Relaxed crystal structures

TaNi9Sb2 (P4/mmm), relaxed in PBEsol:
{"group": "P4/mmm", "cell": {"a": 3.659, "c": 11.012}, "sites": [["Ta", "1a", 0, 0, 0], ["Ni", "1c", 0.5, 0.5, 0], ["Ni", "2e", 0, 0.5, 0.5], ["Ni", "2h", 0.5, 0.5, 0.3287], ["Ni", "4i", 0, 0.5, 0.1598], ["Sb", "2g", 0, 0, 0.3339]]}

CrNi6Sn (P-6m2), relaxed in r2SCAN:
{"group": "P-6m2", "cell": {"a": 5.119, "c": 4.177}, "sites": [["Cr", "1c", "1/3", "2/3", 0], ["Ni", "3j", 0.8418, 0.1582, 0], ["Sn", "1f", "2/3", "1/3", 0.5], ["Ni", "3k", 0.1658, 0.8342, 0.5]]}

MoNi2Ir (Pnma), relaxed in r2SCAN:
{"group": "Pnma", "cell": {"a": 9.198, "b": 4.22, "c": 5.193}, "sites": [["Mo", "4c", 0.0787, 0.25, 0.2502], ["Ni", "4c", 0.0834, 0.25, 0.7404], ["Ni", "4c", 0.3369, 0.25, 0.0058], ["Ir", "4c", 0.3315, 0.25, 0.5017]]}

TiWNi6 (P4/mmm), relaxed in r2SCAN:
{"group": "P4/mmm", "cell": {"a": 3.553, "c": 7.305}, "sites": [["Ti", "1a", 0, 0, 0], ["W", "1d", 0.5, 0.5, 0.5], ["Ni", "1b", 0, 0, 0.5], ["Ni", "1c", 0.5, 0.5, 0], ["Ni", "4i", 0, 0.5, 0.2533]]}

TaNi9Sb2 (Pmmn), relaxed in r2SCAN:
{"group": "Pmmn", "origin": 2, "cell": {"a": 15.571, "b": 4.226, "c": 4.502}, "sites": [["Ta", "2a", 0.25, 0.25, 0.6611], ["Sb", "4f", 0.5856, 0.25, 0.6705], ["Ni", "2b", 0.25, 0.75, 0.3114], ["Ni", "4f", 0.4148, 0.25, 0.6754], ["Ni", "4f", 0.3323, 0.25, 0.1561], ["Ni", "4f", 0.4998, 0.25, 0.1639], ["Ni", "4f", 0.6678, 0.25, 0.1712]]}
